Relaxed point defects in ScIn3S6 (I41/amd)

Each is one defect in a periodic cell, named by the atoms that it adds and removes. Nearby atoms may have rearranged, and its site needn't be the most stable one. Unless it was free, the lattice is the bulk crystal's, which may come from another functional.

Sc in place of one S atom (In24S47Sc9, charge +3), loosely relaxed in r2SCAN:
80
Lattice="-7.5808 -7.5808 0 7.5808 -7.5808 0 -3.7904 -3.7904 16.5198" pbc="T T T"
Sc 0.004 -15.104 0.02
S -1.795 -9.424 0.009
S 1.798 -9.438 0.005
Sc 0.01 -3.773 0.023
S -1.78 -1.86 0.049
S -1.804 -13.201 0.083
S 1.805 -13.192 0.053
S -1.798 -5.671 0.09
S 1.808 -5.68 0.112
S 1.789 -1.846 0.054
In -3.795 -9.428 1.48
In 3.799 -9.436 1.473
S 0.006 -14.978 2.634
S 0.001 -11.355 2.608
S 0.001 -7.531 2.633
S 0.006 -3.884 2.634
In 1.822 -13.264 2.736
In -1.812 -13.271 2.766
In -1.798 -5.594 2.839
In 1.805 -5.604 2.84
S -3.738 -11.472 2.912
S -3.742 -7.392 2.903
S 3.746 -7.404 2.906
S -3.839 -3.889 2.914
Sc -0.001 -9.451 4.189
S -2.042 -13.173 5.427
S -5.538 -5.589 5.42
S -2.004 -5.725 5.451
S 2.006 -5.724 5.453
In -3.906 -11.305 5.561
In -3.778 -7.591 5.565
In 3.774 -7.592 5.573
In -3.677 -3.731 5.576
S -5.505 -9.404 5.703
S 5.498 -9.406 5.71
S -1.899 -9.466 5.773
S 1.889 -9.465 5.787
In 0.004 -13.229 6.83
In -0.005 -6.279 7.356
S -7.582 -11.251 8.227
S -3.808 -11.338 8.281
S 3.812 -11.331 8.293
S 0.006 -11.211 8.326
Sc -9.42 -9.475 8.302
Sc -5.731 -9.488 8.297
S -3.725 -7.69 8.267
S 3.728 -7.688 8.274
S -7.571 -7.638 8.29
Sc -2.03 -9.613 8.404
Sc 2.034 -9.607 8.419
In -3.797 -13.332 9.832
In -3.784 -5.761 9.832
S -1.844 -17.001 10.849
S -5.723 -9.434 10.845
In -7.582 -11.159 10.886
S -1.808 -9.394 10.855
S 1.802 -9.383 10.867
In 0.006 -11.196 11.042
In -7.565 -7.71 11.045
S -5.895 -13.242 11.13
S -1.71 -13.229 11.147
S -1.698 -5.661 11.15
S 1.724 -13.229 11.164
In -0.013 -7.683 11.243
S -7.585 -11.484 13.649
S 0.01 -14.958 13.704
S 0.004 -11.488 13.684
In -5.556 -13.164 13.814
In -2.023 -13.229 13.81
S -0.005 -7.368 13.779
In -5.537 -5.659 13.847
S -3.816 -15.026 13.911
S -3.767 -11.369 13.927
In -2.048 -5.594 13.851
S 3.765 -11.38 13.99
S -3.765 -7.46 13.991
In -7.554 -9.453 15.074
In -0.016 -9.468 15.114
Sc -3.795 -15.109 16.407
Sc -3.785 -11.328 16.424

Sc in place of one S atom (In24S47Sc9, charge +5), loosely relaxed in r2SCAN:
80
Lattice="-7.5808 -7.5808 0 7.5808 -7.5808 0 -3.7904 -3.7904 16.5198" pbc="T T T"
S -1.798 -13.261 0.039
S 1.786 -13.261 0.033
S -1.794 -9.435 0.021
S 1.795 -9.433 0.01
S -1.8 -5.587 0.027
S 1.788 -5.587 0.025
In -3.825 -9.358 1.393
In 3.812 -9.358 1.4
In -2.035 -12.997 2.641
In 2.025 -13.002 2.635
S -0.003 -11.627 2.603
S -0.002 -7.468 2.564
S -0.003 -3.76 2.65
In -1.76 -5.7 2.659
In 1.754 -5.7 2.66
S -3.927 -11.371 2.885
S -3.867 -7.345 2.879
S 3.86 -7.343 2.881
S -3.664 -3.797 2.882
Sc 0.012 -3.285 5.202
S -2.082 -13.237 5.328
S -5.503 -5.655 5.326
S -1.923 -5.51 5.339
S 1.917 -5.5 5.338
In -3.706 -11.156 5.575
In 3.704 -11.157 5.566
S -5.644 -9.39 5.624
S 5.646 -9.403 5.621
In -3.718 -7.557 5.567
In 3.731 -7.566 5.569
S -1.984 -9.35 5.676
S 1.984 -9.346 5.672
In -0.001 -13.28 6.758
In -0.002 -6.019 6.859
S 0.002 -3.673 7.864
S -3.827 -11.298 8.202
S -0.004 -11.294 8.205
S 3.824 -11.304 8.195
S -7.586 -7.684 8.229
S -3.797 -7.653 8.198
S 3.792 -7.655 8.203
Sc -1.9 -17.049 8.295
Sc -5.683 -9.461 8.302
Sc -1.926 -9.524 8.322
Sc 1.924 -9.532 8.317
S 0.005 -7.784 8.406
In -3.795 -13.279 9.763
In -3.783 -5.7 9.763
S -9.401 -9.542 10.789
S -5.763 -9.511 10.798
S 1.848 -9.527 10.846
In -0.006 -11.256 10.95
S -1.838 -9.511 10.851
In -7.605 -7.746 10.96
S -5.876 -13.275 11.114
S -1.726 -13.293 11.109
S 1.702 -13.304 11.076
In -7.563 -11.231 11.114
In 0.018 -7.797 11.117
S -1.679 -5.709 11.076
S -0.024 -14.999 13.632
S 0.001 -11.538 13.646
S -7.589 -11.542 13.706
S 0.013 -7.398 13.708
In -5.583 -5.702 13.716
In -2.041 -5.701 13.712
S -3.801 -3.827 13.665
In -5.523 -13.243 13.783
In -2.04 -13.243 13.77
S -3.788 -11.42 13.932
S -3.806 -7.487 13.933
S -3.788 -15.09 13.954
In -0.019 -9.494 15.027
In -7.572 -9.445 15.027
Sc 3.78 -11.267 16.045
Sc -3.799 -7.47 16.44
Sc -3.793 -15.097 16.453
Sc -3.793 -11.303 16.466
S -5.539 -5.542 16.496
S -2.065 -5.539 16.502

Sc in place of one S atom (In24S47Sc9, charge -1), loosely relaxed in r2SCAN:
80
Lattice="-7.5808 -7.5808 0 7.5808 -7.5808 0 -3.7904 -3.7904 16.5198" pbc="T T T"
S -1.86 -9.569 0.009
Sc -0.05 -7.682 0.026
S -1.821 -5.816 0.041
S 1.747 -5.741 0.011
S 1.781 -13.3 0.095
Sc -0.047 -11.476 0.072
Sc -7.591 -7.605 0.119
S 5.712 -5.796 0.075
S 1.676 -9.589 0.264
In -3.858 -9.518 1.46
In 3.787 -9.542 1.516
S -0.089 -3.849 2.545
S -7.594 -7.62 2.622
S -0.007 -7.536 2.641
In 1.711 -13.281 2.68
S -0.125 -11.537 2.662
In -1.772 -5.747 2.68
In 1.677 -5.67 2.704
In -1.795 -13.393 2.772
S -3.866 -11.585 2.865
S -3.841 -7.475 2.862
S 3.764 -7.469 2.889
S -3.791 -4.013 2.909
S -2.111 -13.325 5.43
S -2.114 -5.758 5.398
S -5.57 -5.737 5.401
S 2.015 -5.741 5.391
In -3.886 -11.259 5.504
In -3.902 -7.79 5.486
In 3.791 -7.774 5.545
In 3.823 -11.294 5.551
S -2.041 -9.511 5.648
S 1.948 -9.541 5.582
S -5.722 -9.525 5.703
S 5.613 -9.515 5.771
In -0.044 -13.442 6.804
In -0.052 -5.704 6.761
Sc 1.847 -9.519 8.049
S -3.847 -11.323 8.163
S -0.045 -11.343 8.219
S 3.739 -11.316 8.246
Sc -1.957 -9.527 8.183
S -3.863 -7.727 8.218
S -0.045 -7.725 8.247
S 3.727 -7.724 8.247
Sc -5.783 -9.551 8.3
S -0.088 -3.783 8.318
Sc -1.92 -17.062 8.352
S -7.604 -7.7 8.451
In -3.836 -13.242 9.717
In -3.801 -5.775 9.674
S 1.673 -9.447 10.657
S -5.718 -9.682 10.79
S -1.93 -9.502 10.777
In -0.273 -11.374 10.873
S -9.516 -9.644 10.931
In -0.181 -7.71 11.014
S -5.894 -13.389 11.109
S -1.846 -13.327 11.093
In -7.566 -11.319 11.123
S -1.805 -5.729 11.151
S 2.012 -12.889 11.325
In -7.58 -7.884 11.507
In 2.921 -10.617 12.378
S 0.543 -11.286 13.489
S -7.462 -11.638 13.704
S -0.069 -7.491 13.652
Sc 1.29 -13.844 13.767
In -5.441 -13.238 13.761
In -2.045 -5.812 13.831
S -4.036 -7.418 13.939
S -3.931 -15.259 13.999
In -1.799 -13.627 13.998
S -3.534 -11.629 14.039
S -3.165 -3.566 14.121
In -7.514 -9.091 14.734
In -0.07 -9.51 15.083
S -5.749 -5.747 16.347
Sc -3.944 -7.682 16.49
S -2.079 -5.793 16.506

In in place of one S atom (In25S47Sc8, charge +1), loosely relaxed in r2SCAN:
80
Lattice="-7.5808 -7.5808 0 7.5808 -7.5808 0 -3.7904 -3.7904 16.5198" pbc="T T T"
S -1.819 -13.327 0.007
Sc 0.053 -11.509 0.003
S -1.761 -9.591 0.036
S 1.823 -5.761 0.025
Sc -0.045 -3.94 0.019
S -1.95 -2.096 0.03
S 1.759 -2.008 0.039
Sc 0.086 -7.716 0.109
S -5.878 -5.925 0.123
S -1.711 -5.927 0.145
Sc -0.094 -0.137 0.099
In -3.791 -9.512 1.489
In 3.786 -9.511 1.716
S -0.102 -15.166 2.649
S 0.038 -11.472 2.571
S -0.026 -3.907 2.593
In -1.747 -13.244 2.732
S 0.104 -7.598 2.657
In 1.712 -13.37 2.753
In -1.704 -5.798 2.78
In 1.752 -5.677 2.761
S -3.788 -11.558 2.878
S -3.792 -7.477 2.894
S 3.797 -7.395 2.915
S -3.792 -4.062 2.902
S -2.077 -13.247 5.397
S -5.508 -5.7 5.397
S -2.07 -5.706 5.418
S 2.076 -5.674 5.421
In -3.786 -11.219 5.548
In 3.787 -11.228 5.508
In 3.799 -7.729 5.547
In -3.797 -7.752 5.552
S -5.626 -9.497 5.704
S -1.957 -9.474 5.688
S 1.967 -9.467 5.671
S 5.617 -9.492 5.688
In -0.002 -13.193 6.707
In 0.002 -5.649 6.76
S -7.59 -7.681 8.109
S 3.782 -11.278 8.239
S 0.004 -11.241 8.229
Sc -1.891 -9.432 8.238
Sc 1.902 -9.439 8.224
S -3.808 -7.662 8.25
S 3.806 -7.65 8.241
Sc -1.915 -1.923 8.241
S -7.588 -11.284 8.322
S -3.784 -11.261 8.266
Sc -5.683 -9.499 8.256
S 0.009 -7.625 8.264
In -3.847 -13.259 9.727
In -3.731 -5.676 9.72
In -7.588 -7.635 10.645
S -1.818 -16.95 10.84
S -1.84 -9.385 10.802
S 1.848 -9.394 10.794
In 0 -11.085 10.892
S -5.779 -9.367 10.856
S -1.695 -13.204 11.01
S 1.691 -13.203 10.99
In 0.007 -7.645 10.955
In -7.589 -11.14 11.061
S -5.842 -13.197 11.176
S -1.74 -5.622 11.175
In 2.12 -12.996 13.512
In -2.129 -12.939 13.53
S -0.014 -11.302 13.546
S 0.008 -7.359 13.648
S -7.586 -11.57 13.698
In -5.537 -13.258 13.875
In -2.043 -5.685 13.876
S -3.62 -14.976 13.953
S -3.883 -11.325 14.018
S -3.922 -7.429 13.97
S -3.727 -3.773 14.008
In 0.034 -14.529 14.726
In -0.01 -9.367 15.054
In -7.58 -9.621 15.212
S -1.819 -13.456 16.513

In in place of one S atom (In25S47Sc8, charge +3), relaxed in r2SCAN:
80
Lattice="-7.5808 -7.5808 0 7.5808 -7.5808 0 -3.7904 -3.7904 16.5198" pbc="T T T"
S -1.795 -9.489 0.016
S 1.778 -9.49 0.014
S -1.82 -5.662 0.039
S 1.804 -5.659 0.032
S -1.798 -13.323 0.054
S 1.784 -13.322 0.053
In -3.814 -9.423 1.407
In 3.795 -9.417 1.405
S -0.004 -11.655 2.593
S -0.004 -7.469 2.578
S -0.007 -3.797 2.583
In -1.974 -13.122 2.707
In 1.975 -13.109 2.697
In -1.76 -5.685 2.742
In 1.753 -5.682 2.729
S -3.885 -11.445 2.865
S -3.864 -7.409 2.869
S 3.849 -7.408 2.871
S -3.701 -3.858 2.864
In -7.589 -8.817 3.766
S -5.537 -5.7 5.35
S -2.06 -13.284 5.351
S -2.071 -5.665 5.374
S 2.06 -5.669 5.372
In -3.812 -11.243 5.582
In 3.796 -11.243 5.583
In -3.799 -7.7 5.582
In 3.782 -7.704 5.589
S -5.682 -9.457 5.681
S -2.027 -9.48 5.667
S 2.008 -9.483 5.668
S 5.667 -9.459 5.68
In -0.009 -13.238 6.776
In -0.005 -5.673 6.776
S -3.815 -11.28 8.241
S -0.005 -11.273 8.249
S 3.806 -11.283 8.238
S -3.811 -7.66 8.24
S -0.001 -7.667 8.235
S 3.801 -7.656 8.246
S -7.583 -11.277 8.27
Sc -9.466 -9.465 8.334
Sc -5.703 -9.464 8.339
Sc -1.902 -9.469 8.269
Sc 1.897 -9.469 8.269
S -7.587 -7.652 8.26
In -3.801 -13.257 9.765
In -3.797 -5.681 9.76
S -1.839 -9.47 10.821
S 1.833 -9.489 10.82
S -9.42 -9.486 10.852
S -5.762 -9.467 10.86
In -7.578 -11.231 10.987
In -0.016 -11.216 10.971
In -7.605 -7.729 10.981
In 0.01 -7.745 10.955
S -5.866 -13.275 11.134
S -1.734 -13.266 11.132
S 1.695 -13.273 11.101
S -1.71 -5.703 11.099
S -0.032 -15.011 13.676
S -7.6 -11.56 13.667
S -0.004 -11.553 13.659
S 0.009 -7.438 13.664
In -5.58 -5.718 13.73
In -2.026 -5.732 13.724
S -3.796 -3.85 13.727
In -5.554 -13.283 13.785
In -2.057 -13.275 13.777
S -3.808 -7.508 13.932
S -3.801 -15.127 13.955
S -3.807 -11.459 13.952
In -7.576 -9.5 15.029
In -0.016 -9.499 15.028
Sc 3.784 -11.341 16.116
Sc -3.801 -15.169 16.455
Sc -3.797 -11.351 16.494
Sc -3.801 -7.565 16.462
S -5.546 -5.615 16.508
S -2.05 -5.62 16.503

In in place of one S atom (In25S47Sc8, charge +5), relaxed in r2SCAN:
80
Lattice="-7.5808 -7.5808 0 7.5808 -7.5808 0 -3.7904 -3.7904 16.5198" pbc="T T T"
S -1.805 -13.278 0.047
S 1.811 -13.278 0.021
Sc 0.006 -11.365 0.042
S -1.796 -9.461 0.05
S 1.81 -9.466 0.027
Sc -0.003 -0.016 0.04
S -1.775 -5.683 0.119
S 1.774 -5.686 0.135
S -1.808 -1.917 0.058
S 1.798 -1.913 0.07
In -3.783 -9.46 1.519
In 3.78 -9.465 1.518
S 0.005 -15.137 2.634
S 0.005 -11.451 2.629
S -0.002 -7.541 2.62
In -1.713 -13.305 2.684
In 1.725 -13.3 2.659
In -1.847 -5.675 2.748
In 1.852 -5.683 2.759
S 0.005 -3.869 2.841
S -3.734 -11.536 2.923
S -3.841 -3.955 2.925
S -3.802 -7.435 2.969
S 3.807 -7.442 2.97
In 0.006 -7.756 5.081
S -2.027 -13.267 5.438
S -1.796 -5.783 5.417
S 1.789 -5.788 5.425
S -5.554 -5.683 5.433
In -3.655 -11.303 5.497
In 3.675 -11.319 5.508
In 0 -3.664 5.463
In -3.795 -7.579 5.61
In 3.793 -7.585 5.612
S -5.507 -9.609 5.684
S 5.511 -9.606 5.693
S -1.895 -9.32 5.865
S 1.899 -9.329 5.866
In 0.003 -13.227 6.898
S 0.002 -3.713 8.064
S -3.871 -11.434 8.212
S -3.71 -3.849 8.224
S -0.002 -11.19 8.313
S -3.793 -7.751 8.254
S 3.794 -7.757 8.259
S -7.578 -7.684 8.263
Sc -9.384 -9.551 8.377
Sc -5.773 -9.55 8.365
Sc -2.125 -9.721 8.469
Sc 2.119 -9.721 8.471
In -3.799 -13.39 9.828
In -3.783 -5.811 9.831
S -9.399 -9.53 10.877
S -5.73 -9.531 10.863
S -1.81 -9.436 10.884
S 1.786 -9.429 10.887
In -7.563 -7.758 11.043
S -5.891 -13.301 11.138
S -1.713 -13.296 11.141
In -0.007 -11.259 11.076
In -7.565 -11.24 11.111
S -1.696 -5.715 11.148
S 1.719 -13.29 11.153
In -0.016 -7.729 11.331
S 0.024 -15.015 13.686
S -7.558 -11.555 13.72
S -0.019 -11.55 13.694
In -2.032 -13.306 13.828
S -0.02 -7.413 13.833
In -5.522 -13.253 13.855
S -3.765 -11.418 13.93
In -5.549 -5.701 13.855
In -2.053 -5.661 13.87
S -3.806 -15.085 13.983
S -3.777 -7.537 13.992
S -3.811 -3.879 13.985
In -7.55 -9.474 15.087
In -0.022 -9.534 15.13
Sc -3.787 -11.396 16.4
Sc -3.792 -7.556 16.465

In in place of one S atom (In25S47Sc8, charge -1), loosely relaxed in r2SCAN:
80
Lattice="-7.5808 -7.5808 0 7.5808 -7.5808 0 -3.7904 -3.7904 16.5198" pbc="T T T"
S -1.767 -9.583 0.008
Sc 0.048 -7.69 0.115
S -5.814 -5.837 0.124
S 1.853 -5.796 0.099
Sc 0.039 -3.891 0.084
S 1.842 -1.97 0.077
Sc -0.011 -0.111 0.093
S -1.731 -5.837 0.182
S -1.725 -2.001 0.192
In -3.739 -9.497 1.522
In 3.763 -9.501 1.519
S 0.056 -11.414 2.531
S -0.048 -15.084 2.677
In -1.725 -13.207 2.686
S 0.049 -7.643 2.668
S 0.071 -3.971 2.672
In 1.74 -13.306 2.76
In -1.696 -5.782 2.787
In 1.782 -5.8 2.782
S -3.761 -11.557 2.879
S -3.782 -7.453 2.91
S 3.831 -7.428 2.876
S -3.782 -4.003 2.86
S -2.059 -13.215 5.374
S -5.522 -5.665 5.402
S -2.082 -5.682 5.402
S 2.096 -5.671 5.418
In -3.822 -11.173 5.512
In 3.783 -11.185 5.459
In 3.851 -7.701 5.533
S 5.638 -9.476 5.643
S 1.985 -9.413 5.62
In -3.824 -7.717 5.58
S -5.659 -9.438 5.7
S -1.982 -9.442 5.669
In -0.015 -13.227 6.749
In -0.002 -5.629 6.723
S 3.755 -11.26 8.133
S -3.827 -11.214 8.187
S -0.002 -11.213 8.183
Sc -1.912 -9.42 8.23
Sc 1.893 -9.416 8.18
S -0.009 -7.619 8.21
S 3.797 -7.621 8.208
Sc -1.921 -1.922 8.21
S -0.058 -15.216 8.251
S -7.587 -11.281 8.265
Sc -5.715 -9.438 8.301
S -3.81 -7.635 8.271
In -3.919 -13.188 9.663
In -3.814 -5.582 9.723
S -9.582 -9.582 10.711
S 1.884 -9.371 10.737
S -5.864 -9.478 10.824
S -1.772 -9.451 10.776
In -0.258 -15.255 10.86
In 0.115 -11.158 10.884
In 0.008 -7.678 10.915
S 1.719 -13.17 11.006
S -1.865 -13.051 10.971
In -7.68 -11.21 11.028
S -5.891 -13.225 11.128
S -1.763 -5.699 11.127
In -2.215 -12.787 13.534
S -0.087 -11.412 13.564
In -7.482 -7.536 13.562
S 0.088 -7.473 13.628
S -7.632 -11.674 13.693
In -5.568 -13.305 13.825
S -3.55 -14.916 13.888
In -5.468 -5.757 13.881
In -2 -5.758 13.854
S -4.041 -11.272 14.032
S -3.788 -3.944 14.031
S -3.598 -7.64 14.075
In -0.037 -9.469 15.052
In -7.56 -9.652 15.213
S -1.869 -13.331 16.388
S -5.561 -17.088 16.482
Sc -3.695 -15.236 16.488

In in place of one S atom (In25S47Sc8, charge -3), loosely relaxed in r2SCAN:
80
Lattice="-7.5808 -7.5808 0 7.5808 -7.5808 0 -3.7904 -3.7904 16.5198" pbc="T T T"
Sc -0.024 -11.431 0.014
Sc 0.017 -3.861 0.013
S 1.734 -13.374 0.127
S -1.847 -13.322 0.085
S -1.828 -9.507 0.07
Sc 0.033 -7.659 0.097
S -1.745 -5.799 0.134
S 1.843 -5.747 0.084
S -1.773 -1.97 0.13
S 1.814 -1.931 0.067
Sc -0.042 -0.072 0.082
S 1.764 -9.546 0.152
In -3.799 -9.475 1.548
In 3.796 -9.499 1.534
S -0.041 -11.489 2.632
S 0.035 -3.897 2.632
S -0.022 -15.161 2.669
In -1.75 -13.324 2.749
In 1.702 -13.312 2.748
S 0.015 -7.569 2.684
In 1.748 -5.733 2.746
In -1.71 -5.72 2.751
S -3.788 -11.556 2.881
S -3.797 -7.418 2.903
S 3.791 -7.434 2.907
S -3.799 -4 2.874
S -2.06 -13.256 5.411
S -5.534 -5.67 5.404
S -2.082 -5.668 5.387
S 2.089 -5.672 5.391
In -3.778 -11.173 5.469
In 3.778 -11.177 5.465
In -3.811 -7.709 5.549
S -5.63 -9.451 5.631
S 5.63 -9.456 5.635
S -1.952 -9.424 5.625
S 1.952 -9.428 5.63
In 3.808 -7.712 5.568
In 0.001 -5.659 6.698
In -0.004 -13.253 6.793
S -3.779 -11.234 8.105
S 3.787 -11.239 8.105
S -7.578 -11.295 8.203
S -0.002 -11.224 8.196
Sc -5.686 -9.476 8.226
Sc -1.891 -9.422 8.197
Sc 1.898 -9.43 8.206
S -3.789 -7.633 8.215
S 0.007 -7.625 8.203
S 3.79 -7.637 8.228
Sc -1.892 -1.897 8.23
S -7.579 -7.666 8.276
In -3.828 -13.145 9.676
In -3.744 -5.571 9.674
S -9.475 -9.639 10.701
S -5.674 -9.641 10.698
S -1.834 -9.42 10.73
S 1.826 -9.428 10.736
S 1.813 -13.119 10.946
S -1.809 -13.124 10.957
In -7.576 -11.261 10.976
In -0.009 -11.193 10.95
In -7.57 -7.784 10.96
In -0.001 -7.709 10.955
S -5.851 -13.279 11.104
S -1.725 -5.699 11.103
In -0.001 -14.898 13.647
S 0.005 -11.258 13.556
S 0.003 -7.384 13.632
In -2.086 -13.206 13.745
S -7.579 -11.605 13.668
In -5.485 -5.635 13.721
In -5.574 -13.269 13.847
In -2.002 -5.696 13.844
S -3.965 -15.147 14.045
S -3.83 -11.45 14.037
S -3.612 -7.575 14.042
S -3.745 -3.877 14.023
In -0.002 -9.394 15.033
In -7.582 -9.529 15.14

In in place of one S atom (In25S47Sc8, charge +2, atomic moments summing to 0.6 μB), loosely relaxed in r2SCAN:
80
Lattice="-7.5808 -7.5808 0 7.5808 -7.5808 0 -3.7904 -3.7904 16.5198" pbc="T T T"
Sc 0.035 -11.481 0.02
S -1.77 -9.572 0.025
S 1.962 -9.616 -0.001
S 1.803 -5.751 0.007
Sc -0.028 -3.905 0.043
S -1.944 -2.042 0.042
S 1.769 -1.988 0.028
Sc 0.046 -7.678 0.091
S -5.837 -5.861 0.101
S -1.751 -5.859 0.124
Sc -0.057 -0.101 0.085
In -3.789 -9.504 1.503
In 3.78 -9.48 1.746
S -0.077 -15.139 2.621
S 0.038 -11.454 2.566
S 0.08 -7.575 2.625
S -0.026 -3.888 2.59
In -1.743 -13.234 2.741
In 1.727 -13.343 2.769
In -1.716 -5.773 2.795
In 1.747 -5.67 2.769
S -3.788 -11.554 2.873
S -3.791 -7.46 2.889
S 3.795 -7.37 2.922
S -3.789 -4.039 2.907
S -2.077 -13.246 5.395
S -5.502 -5.698 5.399
S -2.071 -5.703 5.419
S 2.074 -5.673 5.419
In 3.787 -11.222 5.53
In -3.786 -11.217 5.554
In -3.794 -7.755 5.553
In 3.796 -7.725 5.559
S -5.625 -9.494 5.702
S -1.954 -9.475 5.695
S 1.964 -9.466 5.678
S 5.617 -9.486 5.684
In -0.003 -13.202 6.704
In 0.002 -5.66 6.762
S -7.589 -7.688 8.113
S 0.007 -11.25 8.225
S 3.78 -11.285 8.249
Sc -1.889 -9.443 8.244
Sc 1.902 -9.446 8.229
S 3.803 -7.659 8.25
Sc -1.916 -1.926 8.234
S -7.587 -11.288 8.311
S -3.781 -11.27 8.271
Sc -5.677 -9.502 8.252
S -3.802 -7.672 8.257
S 0.009 -7.636 8.276
In -3.857 -13.266 9.721
In -3.722 -5.687 9.714
In -7.592 -7.679 10.64
S -1.822 -16.976 10.838
S -1.836 -9.434 10.828
S 1.852 -9.435 10.818
In 0.008 -11.125 10.864
S -5.78 -9.391 10.858
In 0.008 -7.685 10.948
S -1.694 -13.229 11.015
S 1.691 -13.231 11.001
In -7.591 -11.168 11.013
S -5.849 -13.229 11.181
S -1.733 -5.653 11.178
In -2.242 -12.902 13.472
In -5.354 -5.387 13.465
S -0.01 -11.479 13.601
S -7.588 -11.577 13.675
S 0.005 -7.422 13.654
S -3.603 -14.956 13.943
In -5.568 -13.286 13.869
In -2.017 -5.714 13.869
S -3.951 -11.292 14
S -3.945 -7.412 13.963
S -3.666 -3.746 13.994
In 0.037 -14.463 14.886
In -0.01 -9.442 15.059
In -7.578 -9.652 15.175
S -5.595 -17.112 16.512

In in place of one S atom (In25S47Sc8, charge +4, atomic moments summing to 0.6 μB), relaxed in r2SCAN:
80
Lattice="-7.5808 -7.5808 0 7.5808 -7.5808 0 -3.7904 -3.7904 16.5198" pbc="T T T"
S 1.815 -13.27 0.028
Sc 0.006 -11.364 0.042
S -1.794 -9.458 0.042
S 1.804 -9.46 0.025
Sc -7.578 -7.581 0.043
S -1.806 -13.272 0.053
S -1.778 -5.677 0.102
S 1.776 -5.685 0.119
S -1.802 -1.904 0.053
S 1.801 -1.899 0.062
In -3.779 -9.461 1.512
In 3.781 -9.464 1.508
S 0.007 -15.122 2.626
S 0.005 -11.439 2.624
S 0.001 -7.508 2.65
In -1.716 -13.289 2.711
In 1.728 -13.285 2.69
In -1.848 -5.663 2.741
In 1.852 -5.668 2.75
S 0.003 -3.853 2.801
S -3.738 -11.526 2.894
S -3.802 -7.433 2.948
S -3.839 -3.944 2.895
S 3.809 -7.439 2.951
In -0.002 -7.775 5.191
S -2.029 -13.287 5.432
S -5.55 -5.703 5.427
S -1.88 -5.686 5.41
S 1.882 -5.686 5.414
In -3.777 -11.353 5.511
In 3.78 -11.354 5.515
In -0.003 -3.684 5.473
In -3.805 -7.615 5.589
In 3.803 -7.618 5.591
S -5.59 -9.568 5.717
S 5.589 -9.566 5.726
S -1.974 -9.42 5.821
S 1.973 -9.42 5.825
In 0.004 -13.274 6.866
S -7.579 -11.297 8.134
S -3.886 -11.438 8.256
S 0.002 -11.223 8.291
S -3.776 -7.759 8.252
S 3.78 -7.761 8.257
S -7.577 -7.673 8.325
S -3.693 -3.854 8.263
Sc -2.12 -9.746 8.417
Sc 2.121 -9.744 8.424
Sc -9.387 -9.543 8.395
Sc -5.77 -9.543 8.384
In -3.802 -13.404 9.833
In -3.779 -5.825 9.834
S -1.808 -9.443 10.848
S -9.406 -9.52 10.903
S -5.732 -9.524 10.891
S 1.789 -9.438 10.854
In -0.006 -11.264 11.044
In -7.572 -11.25 11.034
S -5.893 -13.312 11.145
In -7.566 -7.76 11.074
S -1.719 -13.296 11.155
S 1.726 -13.29 11.166
S -1.696 -5.73 11.157
In -0.013 -7.747 11.318
S 0.021 -15.005 13.707
S -7.561 -11.552 13.692
S -0.016 -11.542 13.682
In -2.036 -13.289 13.835
S -0.017 -7.415 13.821
In -5.527 -13.24 13.853
S -3.769 -11.409 13.946
In -5.543 -5.691 13.857
In -2.05 -5.648 13.867
S -3.808 -15.075 13.984
S -3.772 -7.523 14.004
S -3.809 -3.863 13.987
In -7.56 -9.487 15.078
In -0.014 -9.531 15.125
Sc -3.792 -11.388 16.431
Sc -3.787 -7.549 16.491

In in place of one S atom (In25S47Sc8, charge -2, atomic moments summing to 0.6 μB), loosely relaxed in r2SCAN:
80
Lattice="-7.5808 -7.5808 0 7.5808 -7.5808 0 -3.7904 -3.7904 16.5198" pbc="T T T"
Sc -0.003 -11.444 0.014
Sc 0.013 -3.865 0.015
S 1.743 -13.393 0.124
S -1.848 -13.315 0.051
S 1.813 -9.566 0.071
S -1.81 -9.523 0.075
Sc 0.048 -7.674 0.095
S -1.747 -5.822 0.126
S 1.84 -5.75 0.081
S -1.775 -1.981 0.13
S 1.81 -1.931 0.078
Sc -0.054 -0.078 0.083
In -3.792 -9.487 1.546
In 3.798 -9.506 1.541
S -0.03 -11.469 2.621
S 0.029 -3.902 2.63
S -0.032 -15.158 2.668
In -1.748 -13.306 2.725
In 1.699 -13.312 2.745
S 0.027 -7.587 2.677
In -1.707 -5.736 2.742
In 1.744 -5.731 2.739
S -3.79 -11.563 2.884
S -3.799 -7.423 2.904
S 3.793 -7.43 2.901
S -3.797 -4.004 2.877
S -2.073 -13.25 5.403
S -5.517 -5.665 5.404
S -2.076 -5.669 5.391
S 2.084 -5.672 5.401
In -3.795 -11.181 5.485
In 3.796 -11.179 5.472
In -3.805 -7.714 5.549
S -1.96 -9.442 5.642
S 1.956 -9.448 5.644
In 3.804 -7.717 5.555
S 5.642 -9.453 5.651
S -5.639 -9.448 5.657
In -0.006 -13.219 6.747
In 0 -5.655 6.714
S -3.8 -11.228 8.148
S 3.803 -11.242 8.145
S -7.576 -11.283 8.231
S 0.003 -11.231 8.208
Sc -5.691 -9.464 8.236
Sc -1.886 -9.429 8.208
Sc 1.902 -9.435 8.212
S -7.585 -7.643 8.221
S -3.789 -7.641 8.22
S 0.009 -7.626 8.216
S 3.797 -7.64 8.226
Sc -1.89 -1.892 8.228
In -3.847 -13.179 9.672
In -3.756 -5.606 9.683
S -9.443 -9.523 10.747
S -1.833 -9.402 10.743
S 1.824 -9.406 10.748
S -5.75 -9.5 10.766
In -7.612 -7.664 10.847
S -1.801 -13.136 10.941
S 1.767 -13.149 10.94
In -7.59 -11.218 10.999
In -0.011 -11.164 10.956
In -0.003 -7.678 10.954
S -5.857 -13.237 11.109
S -1.73 -5.663 11.103
S -0.028 -11.347 13.553
S 0.018 -7.417 13.63
In 0.033 -14.9 13.698
In -2.132 -13.215 13.676
S -7.579 -11.62 13.676
In -5.438 -5.68 13.713
In -5.58 -13.29 13.864
In -1.986 -5.715 13.864
S -3.933 -15.148 14.017
S -3.843 -11.454 14.023
S -3.566 -7.607 14.038
S -3.744 -3.892 14.016
In -0.024 -9.446 15.018
In -7.586 -9.553 15.15
